Relaxed structures from a DFT study of TiCl2 adsorbed on Si-terminated C54-TiSi2(111)

They can include metastable forms and reference structures, such as a clean host or a free molecule. Learned potentials proposed many of the starting structures, and made any amorphous part.

A slab (Cl2Si48Ti25), relaxed in rev-vdW-DF2 with the first 30 atoms held:
75
Lattice="11.8869 0 0 -3.2621 11.4608 0 0 0 22.5" pbc="T T F"
Si 0.07 2.651 6
Si 6.014 2.651 6
Si 2.945 6.471 6
Si 8.889 6.471 6
Si -0.123 10.292 6
Si 5.82 10.292 6
Si 3.042 1.896 6.934
Si 8.986 1.896 6.934
Si -0.026 5.716 6.934
Si 5.917 5.716 6.934
Si 2.849 9.536 6.934
Si 8.792 9.536 6.934
Ti 5.072 0.384 7.256
Ti 11.016 0.384 7.256
Ti 2.004 4.204 7.256
Ti 7.947 4.204 7.256
Ti -1.065 8.024 7.256
Ti 4.879 8.024 7.256
Ti -0.968 3.448 8.19
Ti 4.975 3.448 8.19
Ti 1.907 7.269 8.19
Ti 7.85 7.269 8.19
Ti -1.162 11.089 8.19
Ti 4.782 11.089 8.19
Si 1.062 1.936 8.512
Si 7.005 1.936 8.512
Si 3.937 5.757 8.512
Si 9.88 5.757 8.512
Si 0.868 9.577 8.512
Si 6.812 9.577 8.512
Si 9.965 1.215 9.443
Si 3.97 1.228 9.452
Si 0.917 5.029 9.456
Si 6.881 5.028 9.466
Si 3.781 8.846 9.453
Si -2.139 8.855 9.46
Si 8.864 3.436 9.738
Si 2.922 3.471 9.739
Si -0.154 7.268 9.732
Si 5.794 7.271 9.739
Si 2.683 11.102 9.722
Si 8.687 11.096 9.746
Si -0.051 2.687 10.524
Si 5.868 2.684 10.524
Si 8.767 6.525 10.542
Si -0.243 10.354 10.518
Si 2.812 6.509 10.55
Si 5.728 10.319 10.551
Ti 7.925 1.15 11.002
Ti -1.087 4.991 11.133
Ti 1.795 8.829 11.134
Ti 1.991 1.184 11.154
Ti 4.877 5.01 11.166
Ti 7.753 8.832 11.163
Ti 10.855 0.462 11.883
Ti 1.83 4.271 11.888
Ti 7.837 4.295 11.895
Ti -1.215 8.098 11.895
Ti 4.742 8.072 11.906
Ti 4.994 0.476 12.035
Si 3.693 10.377 12.106
Si 3.77 2.755 12.307
Si 0.732 6.575 12.259
Si 6.697 6.577 12.276
Si -2.356 10.401 12.294
Si 9.665 2.708 12.351
Si 0.141 2.637 12.878
Si 6.05 2.839 12.897
Si 3.065 6.445 12.913
Si 9.031 6.441 12.908
Si -0.026 10.258 12.857
Si 5.928 10.309 12.984
Ti 7.837 1.112 13.776
Cl 5.808 0.186 14.62
Cl 8.922 1.668 15.652

A slab (Cl2Si48Ti25), relaxed in rev-vdW-DF2 with the first 30 atoms held:
75
Lattice="11.8869 0 0 -3.2621 11.4608 0 0 0 22.5" pbc="T T F"
Si 0.07 2.651 6
Si 6.014 2.651 6
Si 2.945 6.471 6
Si 8.889 6.471 6
Si -0.123 10.292 6
Si 5.82 10.292 6
Si 3.042 1.896 6.934
Si 8.986 1.896 6.934
Si -0.026 5.716 6.934
Si 5.917 5.716 6.934
Si 2.849 9.536 6.934
Si 8.792 9.536 6.934
Ti 5.072 0.384 7.256
Ti 11.016 0.384 7.256
Ti 2.004 4.204 7.256
Ti 7.947 4.204 7.256
Ti -1.065 8.024 7.256
Ti 4.879 8.024 7.256
Ti -0.968 3.448 8.19
Ti 4.975 3.448 8.19
Ti 1.907 7.269 8.19
Ti 7.85 7.269 8.19
Ti -1.162 11.089 8.19
Ti 4.782 11.089 8.19
Si 1.062 1.936 8.512
Si 7.005 1.936 8.512
Si 3.937 5.757 8.512
Si 9.88 5.757 8.512
Si 0.868 9.577 8.512
Si 6.812 9.577 8.512
Si 6.897 5.035 9.444
Si 3.976 1.206 9.453
Si 9.942 1.214 9.46
Si 0.902 5.048 9.453
Si -2.152 8.849 9.455
Si 3.812 8.848 9.466
Si 2.877 3.462 9.722
Si 8.88 3.455 9.746
Si -0.147 7.291 9.738
Si 5.796 7.256 9.738
Si 2.725 11.09 9.739
Si 8.664 11.088 9.732
Si -0.048 2.715 10.519
Si 2.799 6.504 10.524
Si 8.77 6.506 10.524
Si -0.257 10.329 10.55
Si 5.698 10.345 10.542
Si 5.921 2.679 10.552
Ti 4.856 4.97 11.002
Ti 1.988 1.188 11.134
Ti 7.731 8.811 11.132
Ti 7.946 1.191 11.162
Ti -1.078 5.004 11.153
Ti 1.809 8.829 11.164
Ti 4.935 0.431 11.906
Ti 10.865 0.456 11.895
Ti 7.787 4.28 11.882
Ti -1.238 8.09 11.888
Ti 4.768 8.115 11.896
Ti 1.922 4.294 12.034
Si 3.886 2.736 12.104
Si 9.725 2.76 12.292
Si 0.701 6.575 12.308
Si -2.337 10.394 12.258
Si 3.628 10.398 12.276
Si 6.595 6.526 12.351
Si 0.168 2.614 12.858
Si 8.956 6.459 12.878
Si 2.981 6.655 12.898
Si -0.005 10.264 12.913
Si 5.962 10.26 12.908
Si 6.12 2.666 12.986
Ti 4.763 4.924 13.776
Cl 2.73 4.006 14.619
Cl 5.858 5.461 15.65

A slab (Cl2Si48Ti25), relaxed in rev-vdW-DF2 with the first 30 atoms held:
75
Lattice="11.8869 0 0 -3.2621 11.4608 0 0 0 22.5" pbc="T T F"
Si 0.07 2.651 6
Si 6.014 2.651 6
Si 2.945 6.471 6
Si 8.889 6.471 6
Si -0.123 10.292 6
Si 5.82 10.292 6
Si 3.042 1.896 6.934
Si 8.986 1.896 6.934
Si -0.026 5.716 6.934
Si 5.917 5.716 6.934
Si 2.849 9.536 6.934
Si 8.792 9.536 6.934
Ti 5.072 0.384 7.256
Ti 11.016 0.384 7.256
Ti 2.004 4.204 7.256
Ti 7.947 4.204 7.256
Ti -1.065 8.024 7.256
Ti 4.879 8.024 7.256
Ti -0.968 3.448 8.19
Ti 4.975 3.448 8.19
Ti 1.907 7.269 8.19
Ti 7.85 7.269 8.19
Ti -1.162 11.089 8.19
Ti 4.782 11.089 8.19
Si 1.062 1.936 8.512
Si 7.005 1.936 8.512
Si 3.937 5.757 8.512
Si 9.88 5.757 8.512
Si 0.868 9.577 8.512
Si 6.812 9.577 8.512
Si -2.115 8.856 9.444
Si 3.985 1.209 9.455
Si 9.949 1.208 9.466
Si 0.929 5.034 9.46
Si 6.85 5.025 9.453
Si 3.777 8.868 9.452
Si 2.914 3.447 9.732
Si 8.862 3.45 9.739
Si -0.131 7.276 9.745
Si 5.751 7.282 9.721
Si 2.728 11.111 9.738
Si 8.671 11.076 9.738
Si -0.051 2.705 10.543
Si 2.827 6.535 10.518
Si -0.243 10.326 10.524
Si 5.674 10.324 10.525
Si 5.88 2.688 10.55
Si 8.797 6.499 10.551
Ti 7.731 8.79 11.002
Ti 1.982 1.17 11.133
Ti 4.863 5.008 11.134
Ti 7.946 1.189 11.165
Ti -1.066 5.011 11.163
Ti 1.798 8.824 11.154
Ti 4.9 0.45 11.887
Ti 10.905 0.474 11.896
Ti 1.854 4.277 11.895
Ti 7.811 4.251 11.906
Ti -1.225 8.102 11.882
Ti 4.8 8.115 12.035
Si 6.762 6.556 12.104
Si 3.8 2.755 12.259
Si 9.766 2.757 12.276
Si 0.713 6.58 12.293
Si 3.577 10.396 12.308
Si -2.416 10.348 12.351
Si 0.213 2.619 12.908
Si 6.133 2.624 12.913
Si 3.043 6.436 12.858
Si -0.053 10.278 12.878
Si 5.857 10.476 12.898
Si 8.997 6.487 12.983
Ti 7.647 8.75 13.776
Cl 5.615 7.826 14.617
Cl 8.745 9.28 15.651

A slab (Cl2Si48Ti25), relaxed in rev-vdW-DF2 with the first 30 atoms held:
75
Lattice="11.8869 0 0 -3.2621 11.4608 0 0 0 22.5" pbc="T T F"
Si 0.07 2.651 6
Si 6.014 2.651 6
Si 2.945 6.471 6
Si 8.889 6.471 6
Si -0.123 10.292 6
Si 5.82 10.292 6
Si 3.042 1.896 6.934
Si 8.986 1.896 6.934
Si -0.026 5.716 6.934
Si 5.917 5.716 6.934
Si 2.849 9.536 6.934
Si 8.792 9.536 6.934
Ti 5.072 0.384 7.256
Ti 11.016 0.384 7.256
Ti 2.004 4.204 7.256
Ti 7.947 4.204 7.256
Ti -1.065 8.024 7.256
Ti 4.879 8.024 7.256
Ti -0.968 3.448 8.19
Ti 4.975 3.448 8.19
Ti 1.907 7.269 8.19
Ti 7.85 7.269 8.19
Ti -1.162 11.089 8.19
Ti 4.782 11.089 8.19
Si 1.062 1.936 8.512
Si 7.005 1.936 8.512
Si 3.937 5.757 8.512
Si 9.88 5.757 8.512
Si 0.868 9.577 8.512
Si 6.812 9.577 8.512
Si 3.989 1.203 9.457
Si 9.959 1.217 9.466
Si 0.929 5.027 9.458
Si 6.88 5.03 9.461
Si 3.8 8.844 9.455
Si -2.144 8.855 9.462
Si 8.857 3.443 9.746
Si 2.919 3.453 9.721
Si -0.151 7.272 9.734
Si 5.795 7.271 9.722
Si 2.713 11.084 9.721
Si 8.68 11.1 9.766
Si -0.06 2.69 10.506
Si 5.879 2.701 10.55
Si 2.815 6.522 10.548
Si 8.764 6.524 10.545
Si 5.696 10.339 10.511
Si -0.245 10.341 10.55
Ti 7.907 1.16 11.021
Ti -1.079 5 11.133
Ti 4.863 5.009 11.122
Ti 1.806 8.835 11.139
Ti 1.994 1.192 11.155
Ti 7.74 8.837 11.162
Ti 4.941 0.443 11.89
Ti 1.898 4.288 11.876
Ti 7.801 4.262 11.926
Ti -1.201 8.09 11.9
Ti 4.721 8.059 11.89
Ti 10.869 0.462 12.001
Si 6.694 6.561 12.242
Si 3.837 2.745 12.263
Si 9.725 2.776 12.343
Si 0.749 6.573 12.253
Si -2.314 10.38 12.277
Si 3.669 10.415 12.267
Si 0.205 2.696 12.838
Si 6.171 2.586 12.917
Si 3.08 6.43 12.921
Si 9.023 6.442 12.908
Si 5.971 10.105 12.873
Si 0.022 10.253 12.913
Ti 8.376 1.001 13.801
Cl 10.534 0.697 14.74
Cl 7.07 0.826 15.625

A slab (Cl2Si48Ti25), relaxed in rev-vdW-DF2 with the first 30 atoms held:
75
Lattice="11.8869 0 0 -3.2621 11.4608 0 0 0 22.5" pbc="T T F"
Si 0.07 2.651 6
Si 6.014 2.651 6
Si 2.945 6.471 6
Si 8.889 6.471 6
Si -0.123 10.292 6
Si 5.82 10.292 6
Si 3.042 1.896 6.934
Si 8.986 1.896 6.934
Si -0.026 5.716 6.934
Si 5.917 5.716 6.934
Si 2.849 9.536 6.934
Si 8.792 9.536 6.934
Ti 5.072 0.384 7.256
Ti 11.016 0.384 7.256
Ti 2.004 4.204 7.256
Ti 7.947 4.204 7.256
Ti -1.065 8.024 7.256
Ti 4.879 8.024 7.256
Ti -0.968 3.448 8.19
Ti 4.975 3.448 8.19
Ti 1.907 7.269 8.19
Ti 7.85 7.269 8.19
Ti -1.162 11.089 8.19
Ti 4.782 11.089 8.19
Si 1.062 1.936 8.512
Si 7.005 1.936 8.512
Si 3.937 5.757 8.512
Si 9.88 5.757 8.512
Si 0.868 9.577 8.512
Si 6.812 9.577 8.512
Si 3.836 8.84 9.436
Si 3.999 1.224 9.461
Si 9.935 1.204 9.461
Si 0.915 5.033 9.451
Si 6.877 5.031 9.458
Si -2.142 8.846 9.46
Si 2.905 3.477 9.726
Si 8.876 3.456 9.74
Si -0.158 7.261 9.723
Si 5.808 7.271 9.745
Si 2.726 11.085 9.736
Si 8.665 11.084 9.718
Si -0.059 2.703 10.536
Si 5.936 2.712 10.539
Si 8.779 6.511 10.541
Si 5.681 10.306 10.522
Si 2.836 6.511 10.607
Si -0.26 10.351 10.551
Ti 1.777 8.812 10.899
Ti 4.893 5.018 11.14
Ti 7.738 8.815 11.129
Ti 7.932 1.148 11.155
Ti 1.991 1.19 11.157
Ti -1.041 5.019 11.163
Ti 4.952 0.407 11.912
Ti 10.867 0.429 11.882
Ti 7.812 4.268 11.899
Ti -1.151 8.095 11.908
Ti 4.716 8.057 11.916
Ti 1.89 4.23 12.003
Si 3.874 2.709 12.143
Si 9.745 2.738 12.269
Si 0.87 6.649 12.313
Si 6.688 6.56 12.298
Si -2.326 10.364 12.254
Si 3.558 10.322 12.403
Si 0.176 2.579 12.893
Si 6.166 2.583 12.909
Si 9.031 6.452 12.898
Si 5.947 10.231 12.863
Si -0.021 10.267 12.956
Si 3.117 6.387 13.103
Ti 1.929 8.716 13.625
Cl 2.753 4.671 14.508
Cl 2.067 8.657 15.837
